Relaxed point defects in Mg2InTaO6 (R3)

Each is one defect in a periodic cell, named by the atoms that it adds and removes. Nearby atoms may have rearranged, and its site needn't be the most stable one. Unless it was free, the lattice is the bulk crystal's, which may come from another functional.

One O vacancy (In8Mg16O47Ta8, charge +2), loosely relaxed in r2SCAN:
79
Lattice="-5.2408 -9.0773 0 -10.4815 0 0 -5.2408 -3.0258 -9.4196" pbc="T T T"
Mg -13.096 -7.556 -9.403
Mg -10.264 -3.046 -9.256
Ta -13.038 -10.566 -8.834
Ta -15.719 -6.072 -8.839
Ta -10.469 -6.059 -8.832
Ta -18.437 -10.434 -8.728
O -16.651 -10.774 -8.083
O -11.3 -10.696 -7.969
O -13.837 -9.03 -7.954
O -16.716 -7.515 -7.988
O -13.998 -6.176 -7.964
O -8.751 -6.166 -7.952
O -11.223 -4.453 -7.992
O -5.97 -4.495 -7.969
O -14.008 -2.953 -8.019
O -8.692 -8.964 -7.892
O -11.457 -7.461 -7.947
O -8.771 -2.914 -7.907
Mg -15.711 -9.084 -7.076
Mg -13.087 -4.541 -7.077
Mg -7.834 -4.531 -7.056
Mg -10.55 -9.043 -6.988
In -13.12 -7.545 -6.39
In -10.467 -3.051 -6.351
In -5.242 -3.033 -6.397
In -7.864 -7.519 -6.344
O -14.939 -10.359 -5.555
O -14.61 -4.576 -5.551
O -9.704 -10.38 -5.499
O -17.254 -9.124 -5.549
O -12.012 -9.102 -5.505
O -15.01 -7.736 -5.517
O -9.773 -7.739 -5.481
O -12.3 -5.823 -5.523
O -7.027 -5.816 -5.531
O -9.373 -4.627 -5.548
O -12.384 -3.177 -5.533
O -7.135 -3.2 -5.521
Mg -13.112 -10.59 -4.77
Mg -7.871 -10.576 -4.688
Mg -15.705 -6.034 -4.706
Mg -10.494 -6.049 -4.686
Ta -15.736 -9.08 -4.15
Ta -13.108 -4.501 -4.16
Ta -10.479 -9.082 -4.11
Ta -7.857 -4.569 -4.15
O -8.827 -5.997 -3.251
O -14.123 -5.921 -3.262
O -8.71 -3.016 -3.325
O -11.454 -1.433 -3.263
O -13.985 -9.209 -3.227
O -8.756 -9.197 -3.239
O -11.269 -7.567 -3.165
O -5.979 -7.528 -3.23
O -11.406 -4.707 -3.234
O -6.155 -4.642 -3.231
O -3.374 -2.964 -3.242
O -6.254 -1.416 -3.183
Mg -13.174 -7.462 -2.504
Mg -10.547 -3.063 -2.364
Mg -7.849 -7.571 -2.34
Mg -5.228 -3.021 -2.338
In -7.964 -1.702 -1.847
In -10.447 -6.069 -1.678
In -5.238 -6.059 -1.702
In -2.609 -1.494 -1.685
O -7.03 -8.849 -0.805
O -14.476 -7.702 -0.846
O -9.355 -7.624 -0.792
O -12.373 -6.36 -0.81
O -7.111 -6.216 -0.807
O -9.674 -4.323 -0.822
O -4.439 -4.336 -0.798
O -11.992 -3.065 -0.831
O -6.771 -3.039 -0.817
O -9.751 -1.697 -0.839
O -4.517 -1.673 -0.808
Mg -13.08 -4.495 -0.024
Mg -10.449 -0.032 -0.006

One O vacancy (In8Mg16O47Ta8), loosely relaxed in r2SCAN:
79
Lattice="-5.2408 -9.0773 0 -10.4815 0 0 -5.2408 -3.0258 -9.4196" pbc="T T T"
Mg -10.399 -3.056 -9.334
Ta -15.714 -6.051 -8.857
Ta -13.091 -10.587 -8.846
Ta -18.409 -10.547 -8.812
Ta -10.482 -6.088 -8.842
O -16.647 -10.77 -8.039
O -11.359 -10.712 -7.971
O -13.867 -9.046 -7.96
O -8.652 -9.041 -7.957
O -16.713 -7.515 -8.001
O -13.993 -6.182 -7.957
O -8.74 -6.197 -7.965
O -5.999 -4.499 -7.956
O -14.066 -2.965 -7.98
O -11.459 -7.504 -7.946
O -11.222 -4.512 -7.947
O -8.819 -2.946 -7.949
Mg -15.738 -9.08 -7.073
Mg -10.515 -9.073 -7.018
Mg -13.099 -4.551 -7.048
Mg -7.861 -4.553 -7.048
In -13.121 -7.575 -6.388
In -7.856 -7.537 -6.379
In -10.468 -3.036 -6.373
In -5.265 -3.032 -6.384
O -17.255 -9.136 -5.573
O -15.036 -7.723 -5.555
O -14.923 -10.37 -5.537
O -9.68 -10.371 -5.547
O -12.016 -9.13 -5.511
O -9.767 -7.741 -5.538
O -12.307 -5.841 -5.514
O -7.046 -5.815 -5.546
O -14.616 -4.575 -5.539
O -9.383 -4.61 -5.541
O -12.383 -3.192 -5.534
O -7.158 -3.186 -5.517
Mg -7.864 -10.578 -4.711
Mg -10.478 -6.062 -4.713
Mg -5.247 -6.032 -4.715
Mg -7.872 -1.515 -4.593
Ta -15.724 -9.075 -4.149
Ta -10.486 -9.095 -4.131
Ta -13.096 -4.516 -4.139
Ta -7.874 -4.519 -4.122
O -8.746 -9.204 -3.261
O -14.014 -9.148 -3.297
O -6.009 -7.518 -3.253
O -8.839 -5.992 -3.259
O -14.094 -5.947 -3.262
O -8.625 -3.004 -3.276
O -3.394 -2.978 -3.252
O -11.453 -1.434 -3.261
O -6.185 -1.435 -3.258
O -11.256 -7.547 -3.221
O -11.382 -4.659 -3.24
O -6.134 -4.665 -3.249
Mg -7.867 -7.576 -2.357
Mg -13.157 -7.511 -2.446
Mg -10.404 -2.983 -2.336
Mg -5.288 -3.016 -2.342
In -10.465 -6.061 -1.702
In -5.262 -6.05 -1.704
In -2.621 -1.526 -1.7
In -7.668 -1.159 -1.292
O -7.062 -8.864 -0.82
O -14.602 -7.642 -0.84
O -9.39 -7.634 -0.812
O -12.379 -6.341 -0.841
O -7.153 -6.227 -0.821
O -4.421 -4.353 -0.808
O -9.685 -4.344 -0.81
O -11.99 -3.077 -0.836
O -6.74 -3.081 -0.797
O -9.742 -1.709 -0.8
O -4.513 -1.696 -0.806
Mg -13.074 -4.532 -0.011
Mg -7.867 -4.527 -0.004
Mg -10.496 -0.029 -0.001

One O vacancy (In8Mg16O47Ta8, charge -2), loosely relaxed in r2SCAN:
79
Lattice="-5.2408 -9.0773 0 -10.4815 0 0 -5.2408 -3.0258 -9.4196" pbc="T T T"
Mg -15.711 -11.918 -9.407
Mg -18.304 -7.58 -9.368
Mg -13.109 -7.563 -9.357
Mg -15.674 -3.04 -9.393
Ta -18.366 -10.561 -8.859
Ta -12.995 -10.555 -8.857
Ta -10.461 -6.115 -8.867
Ta -15.721 -6.09 -8.84
O -16.616 -10.596 -8.072
O -13.84 -9.008 -7.963
O -8.638 -9.003 -7.968
O -13.956 -6.174 -7.962
O -8.736 -6.159 -7.953
O -5.984 -4.486 -7.984
O -14.037 -2.945 -7.952
O -8.698 -2.932 -8.05
O -11.307 -10.684 -7.898
O -16.675 -7.501 -7.893
O -11.486 -7.48 -7.914
Mg -7.842 -4.516 -7.064
Mg -15.689 -9.128 -7.047
Mg -10.485 -9.055 -7.023
Mg -13.173 -4.561 -7.005
In -10.618 -3.272 -6.572
In -13.112 -7.563 -6.396
In -7.86 -7.567 -6.357
In -5.224 -3.031 -6.367
O -14.986 -10.485 -5.583
O -14.999 -7.791 -5.556
O -9.802 -7.711 -5.57
O -14.659 -4.656 -5.571
O -9.686 -10.361 -5.514
O -17.276 -9.154 -5.524
O -12.032 -9.135 -5.526
O -12.304 -5.836 -5.533
O -7.032 -5.839 -5.528
O -9.327 -4.626 -5.488
O -12.488 -3.183 -5.454
O -7.128 -3.201 -5.523
Mg -15.714 -6.112 -4.71
Mg -10.492 -6.048 -4.695
Mg -7.91 -1.537 -4.74
Mg -2.655 -1.507 -4.572
Ta -15.734 -9.157 -4.17
Ta -10.505 -9.063 -4.137
Ta -13.119 -4.527 -4.13
Ta -7.864 -4.548 -4.129
O -8.783 -9.08 -3.355
O -13.993 -9.232 -3.276
O -5.997 -7.55 -3.295
O -14.099 -6.016 -3.263
O -6.116 -4.673 -3.254
O -3.528 -3.067 -3.328
O -11.405 -1.488 -3.299
O -11.261 -7.5 -3.249
O -8.819 -5.983 -3.246
O -11.37 -4.657 -3.25
O -8.601 -2.989 -3.24
O -6.201 -1.433 -3.218
Mg -13.116 -7.575 -2.367
Mg -7.843 -7.576 -2.352
Mg -5.269 -3.021 -2.359
Mg -10.488 -3.014 -2.336
In -5.25 -6.068 -1.737
In -10.477 -6.02 -1.687
In -7.834 -1.529 -1.668
In -2.671 -1.482 -1.421
O -12.406 -6.208 -0.855
O -12.317 -8.838 -0.818
O -6.897 -8.632 -0.825
O -14.619 -7.595 -0.827
O -9.332 -7.557 -0.848
O -7.104 -6.118 -0.824
O -9.611 -4.333 -0.816
O -4.411 -4.294 -0.794
O -11.869 -3.245 -0.781
O -6.799 -3.141 -0.808
O -9.74 -1.686 -0.815
O -4.882 -1.604 -0.565

One O vacancy (In8Mg16O47Ta8, charge -4), loosely relaxed in r2SCAN:
79
Lattice="-5.2408 -9.0773 0 -10.4815 0 0 -5.2408 -3.0258 -9.4196" pbc="T T T"
Mg -15.709 -11.913 -9.379
Mg -15.691 -3.074 -9.356
Mg -18.307 -7.583 -9.328
Mg -13.107 -7.543 -9.328
Ta -18.378 -10.605 -8.865
Ta -13.018 -10.533 -8.874
Ta -15.726 -6.101 -8.835
Ta -10.45 -6.003 -8.821
O -16.596 -10.615 -8.078
O -8.741 -2.943 -8.093
O -8.644 -9.016 -7.99
O -11.465 -7.499 -7.964
O -13.961 -6.177 -7.953
O -5.993 -4.495 -7.977
O -11.316 -10.679 -7.909
O -13.853 -9.013 -7.906
O -16.678 -7.51 -7.883
O -14.039 -2.965 -7.889
O -8.737 -6.128 -7.841
Mg -10.482 -9.046 -7.054
Mg -7.856 -4.483 -7.052
Mg -15.702 -9.15 -7.041
Mg -13.157 -4.563 -7.006
In -10.625 -3.273 -6.598
In -13.102 -7.55 -6.391
In -7.853 -7.562 -6.335
In -5.226 -3.04 -6.34
O -14.989 -10.499 -5.601
O -17.284 -9.192 -5.575
O -15.001 -7.794 -5.558
O -9.804 -7.715 -5.575
O -12.234 -5.812 -5.606
O -14.649 -4.673 -5.587
O -7.162 -3.166 -5.58
O -9.686 -10.361 -5.522
O -12.03 -9.133 -5.53
O -7.024 -5.833 -5.518
O -9.337 -4.598 -5.5
O -12.475 -3.18 -5.481
Mg -10.465 -6.041 -4.696
Mg -7.923 -1.529 -4.745
Mg -15.709 -6.105 -4.622
Mg -2.649 -1.524 -4.579
Ta -15.742 -9.161 -4.176
Ta -10.506 -9.068 -4.138
Ta -13.095 -4.543 -4.144
Ta -7.868 -4.53 -4.131
O -8.778 -9.077 -3.376
O -6.075 -7.619 -3.385
O -13.962 -6.085 -3.433
O -6.124 -4.547 -3.385
O -13.986 -9.243 -3.285
O -11.264 -7.505 -3.267
O -8.829 -5.986 -3.263
O -3.522 -3.087 -3.343
O -11.403 -1.508 -3.312
O -11.347 -4.659 -3.248
O -8.612 -2.973 -3.231
O -6.191 -1.441 -3.233
Mg -13.139 -7.573 -2.36
Mg -7.832 -7.561 -2.347
Mg -10.488 -3.016 -2.328
Mg -5.248 -3.041 -2.316
In -10.479 -6.041 -1.679
In -7.815 -1.519 -1.66
In -5.247 -6.023 -1.512
In -2.692 -1.476 -1.415
O -9.38 -7.614 -0.886
O -12.419 -6.202 -0.853
O -12.251 -8.846 -0.833
O -6.88 -8.622 -0.815
O -14.515 -7.808 -0.795
O -7.355 -6.144 -0.821
O -9.624 -4.344 -0.797
O -11.867 -3.247 -0.76
O -6.806 -3.141 -0.804
O -9.732 -1.705 -0.801
O -4.297 -4.035 -0.705
O -4.93 -1.553 -0.617

One O vacancy (In8Mg16O47Ta8, charge -3, atomic moments summing to 0.7 μB), loosely relaxed in r2SCAN:
79
Lattice="-5.2408 -9.0773 0 -10.4815 0 0 -5.2408 -3.0258 -9.4196" pbc="T T T"
Mg -15.711 -11.911 -9.402
Mg -13.089 -7.555 -9.363
Mg -7.898 -7.545 -9.357
Mg -15.669 -3.045 -9.392
Ta -18.365 -10.55 -8.863
Ta -12.984 -10.549 -8.865
Ta -15.734 -6.107 -8.847
Ta -10.537 -5.993 -8.782
O -16.617 -10.584 -8.077
O -8.674 -2.938 -8.081
O -13.846 -9.02 -7.966
O -8.639 -9.017 -7.956
O -13.983 -6.205 -7.961
O -5.981 -4.492 -7.988
O -14.034 -2.949 -7.959
O -11.301 -10.689 -7.896
O -16.67 -7.512 -7.886
O -11.487 -7.535 -7.924
O -8.703 -6.169 -7.914
Mg -13.134 -4.587 -7.056
Mg -7.844 -4.527 -7.068
Mg -15.687 -9.127 -7.044
Mg -10.481 -9.052 -7.027
In -10.601 -3.285 -6.576
In -13.091 -7.569 -6.415
In -7.869 -7.55 -6.367
In -5.21 -3.041 -6.367
O -14.978 -10.476 -5.583
O -9.805 -7.716 -5.559
O -14.639 -4.67 -5.591
O -9.681 -10.368 -5.512
O -17.274 -9.139 -5.52
O -12.032 -9.145 -5.518
O -14.98 -7.792 -5.55
O -12.286 -5.837 -5.543
O -7.014 -5.843 -5.514
O -9.308 -4.639 -5.474
O -12.488 -3.177 -5.46
O -7.124 -3.204 -5.536
Mg -15.699 -6.112 -4.698
Mg -10.484 -6.05 -4.685
Mg -7.906 -1.546 -4.732
Mg -2.649 -1.502 -4.562
Ta -15.729 -9.149 -4.166
Ta -10.505 -9.071 -4.132
Ta -7.852 -4.551 -4.123
Ta -13.119 -4.521 -4.142
O -8.781 -9.073 -3.356
O -13.991 -9.233 -3.266
O -5.983 -7.544 -3.284
O -14.085 -6.017 -3.273
O -11.366 -4.659 -3.259
O -6.097 -4.671 -3.279
O -3.539 -3.079 -3.328
O -8.608 -2.987 -3.258
O -11.396 -1.49 -3.312
O -11.264 -7.503 -3.245
O -8.817 -5.982 -3.241
O -6.2 -1.439 -3.229
Mg -13.125 -7.571 -2.365
Mg -7.838 -7.572 -2.35
Mg -10.488 -3.014 -2.337
Mg -5.274 -3.029 -2.301
In -10.489 -6.017 -1.675
In -5.247 -6.02 -1.703
In -7.826 -1.535 -1.65
In -2.682 -1.491 -1.385
O -9.34 -7.558 -0.855
O -12.426 -6.186 -0.85
O -6.83 -3.168 -0.889
O -12.32 -8.817 -0.826
O -6.879 -8.618 -0.83
O -14.625 -7.588 -0.826
O -7.132 -6.125 -0.847
O -9.603 -4.338 -0.822
O -4.467 -4.28 -0.762
O -11.869 -3.28 -0.785
O -9.749 -1.687 -0.819
O -4.925 -1.583 -0.611

One O vacancy (In8Mg16O47Ta8, charge -1, atomic moments summing to 0.7 μB), loosely relaxed in r2SCAN:
79
Lattice="-5.2408 -9.0773 0 -10.4815 0 0 -5.2408 -3.0258 -9.4196" pbc="T T T"
Mg -13.097 -7.55 -9.398
Mg -7.854 -7.556 -9.392
Mg -15.709 -3.025 -9.412
Ta -18.356 -10.564 -8.87
Ta -13.061 -10.565 -8.85
Ta -15.724 -6.053 -8.841
Ta -10.45 -6.07 -8.81
O -16.614 -10.619 -8.084
O -11.332 -10.691 -7.959
O -13.852 -9.024 -7.954
O -8.63 -9.013 -7.97
O -16.676 -7.492 -7.959
O -5.975 -4.481 -7.955
O -14.048 -2.94 -7.955
O -8.7 -2.942 -8.011
O -11.485 -7.459 -7.908
O -14 -6.158 -7.948
O -8.673 -6.133 -7.925
Mg -15.719 -9.131 -7.059
Mg -10.479 -9.056 -7.046
Mg -13.166 -4.542 -7.006
Mg -7.833 -4.515 -7.025
In -10.608 -3.297 -6.594
In -13.106 -7.556 -6.386
In -7.862 -7.54 -6.39
In -5.235 -3.02 -6.382
O -15.017 -10.478 -5.544
O -9.688 -10.362 -5.519
O -17.277 -9.125 -5.531
O -12.025 -9.14 -5.517
O -15.004 -7.785 -5.545
O -9.774 -7.741 -5.52
O -12.308 -5.823 -5.511
O -7.02 -5.841 -5.506
O -14.65 -4.609 -5.521
O -9.32 -4.635 -5.462
O -7.126 -3.199 -5.512
O -12.488 -3.182 -5.449
Mg -7.888 -10.57 -4.661
Mg -15.706 -6.093 -4.691
Mg -10.484 -6.057 -4.685
Mg -7.92 -1.544 -4.737
Ta -15.737 -9.143 -4.17
Ta -10.502 -9.085 -4.129
Ta -7.862 -4.552 -4.115
Ta -13.11 -4.504 -4.114
O -14.002 -9.23 -3.278
O -5.994 -7.557 -3.27
O -14.09 -5.997 -3.268
O -8.774 -9.196 -3.239
O -11.251 -7.519 -3.249
O -8.822 -5.987 -3.215
O -11.376 -4.657 -3.237
O -6.113 -4.668 -3.241
O -8.614 -2.987 -3.231
O -3.418 -2.982 -3.19
O -11.481 -1.447 -3.226
O -6.204 -1.44 -3.235
Mg -13.121 -7.57 -2.37
Mg -7.843 -7.57 -2.349
Mg -10.481 -3.02 -2.347
Mg -5.266 -3.026 -2.324
In -10.488 -6.047 -1.676
In -5.229 -6.041 -1.714
In -7.855 -1.522 -1.678
In -2.629 -1.501 -1.648
O -12.417 -6.195 -0.865
O -12.298 -8.852 -0.833
O -7.024 -8.832 -0.843
O -14.627 -7.613 -0.842
O -9.353 -7.588 -0.832
O -7.108 -6.194 -0.818
O -9.677 -4.317 -0.807
O -4.429 -4.294 -0.809
O -11.997 -3.073 -0.807
O -6.777 -3.078 -0.818
O -9.767 -1.684 -0.819
O -4.518 -1.645 -0.766
Mg -10.463 -9.022 -0.026

One O vacancy (In8Mg16O47Ta8, charge +1, atomic moments summing to 0.5 μB), relaxed in r2SCAN:
79
Lattice="-5.2408 -9.0773 0 -10.4815 0 0 -5.2408 -3.0258 -9.4196" pbc="T T T"
Mg -18.247 -7.619 -9.392
Mg -13.12 -7.553 -9.39
Mg -5.247 -3.03 -9.402
Ta -10.385 -6.216 -8.951
Ta -18.355 -10.61 -8.843
Ta -13.086 -10.575 -8.843
Ta -15.727 -6.042 -8.84
O -16.608 -10.74 -7.981
O -11.365 -10.707 -7.955
O -13.854 -9.028 -7.951
O -8.611 -9.034 -7.964
O -16.694 -7.49 -7.958
O -8.834 -2.945 -7.988
O -11.44 -7.461 -7.934
O -14.001 -6.168 -7.947
O -8.756 -6.165 -7.937
O -6.002 -4.489 -7.947
O -14.073 -2.96 -7.944
Mg -15.725 -9.09 -7.059
Mg -7.874 -4.525 -7.051
Mg -10.473 -9.086 -7.036
Mg -13.239 -4.547 -6.967
In -13.112 -7.569 -6.38
In -7.855 -7.565 -6.374
In -10.512 -3.043 -6.406
In -5.274 -3.014 -6.381
O -14.944 -10.396 -5.523
O -9.689 -10.376 -5.513
O -17.252 -9.14 -5.532
O -12.008 -9.128 -5.525
O -15.016 -7.753 -5.532
O -9.764 -7.745 -5.522
O -12.317 -5.812 -5.545
O -7.065 -5.825 -5.52
O -14.661 -4.574 -5.49
O -9.394 -4.591 -5.528
O -12.427 -3.206 -5.515
O -7.167 -3.195 -5.52
Mg -10.496 -6.055 -4.719
Mg -5.252 -6.069 -4.715
Mg -7.878 -1.512 -4.703
Mg -2.634 -1.507 -4.69
Ta -15.732 -9.099 -4.142
Ta -10.492 -9.071 -4.135
Ta -13.114 -4.534 -4.101
Ta -7.876 -4.543 -4.132
O -11.246 -7.515 -3.25
O -6.026 -7.532 -3.265
O -14.081 -5.993 -3.251
O -8.842 -5.978 -3.256
O -14.006 -9.204 -3.25
O -8.775 -9.22 -3.226
O -11.387 -4.656 -3.243
O -6.147 -4.662 -3.222
O -8.622 -2.987 -3.229
O -3.402 -2.994 -3.203
O -11.469 -1.444 -3.247
O -6.231 -1.425 -3.243
Mg -7.879 -7.569 -2.353
Mg -5.282 -2.998 -2.426
Mg -13.094 -7.577 -2.347
Mg -10.491 -3.02 -2.339
In -5.261 -6.121 -1.736
In -10.474 -6.036 -1.7
In -7.883 -1.516 -1.686
In -2.618 -1.503 -1.668
O -12.292 -8.898 -0.788
O -7.054 -8.843 -0.82
O -14.614 -7.628 -0.817
O -9.352 -7.576 -0.838
O -12.367 -6.26 -0.823
O -7.12 -6.198 -0.796
O -4.389 -4.382 -0.813
O -9.686 -4.31 -0.808
O -12.017 -3.073 -0.804
O -6.747 -3.043 -0.76
O -9.777 -1.684 -0.811
O -4.539 -1.687 -0.749
Mg -10.44 -9.005 -0.058
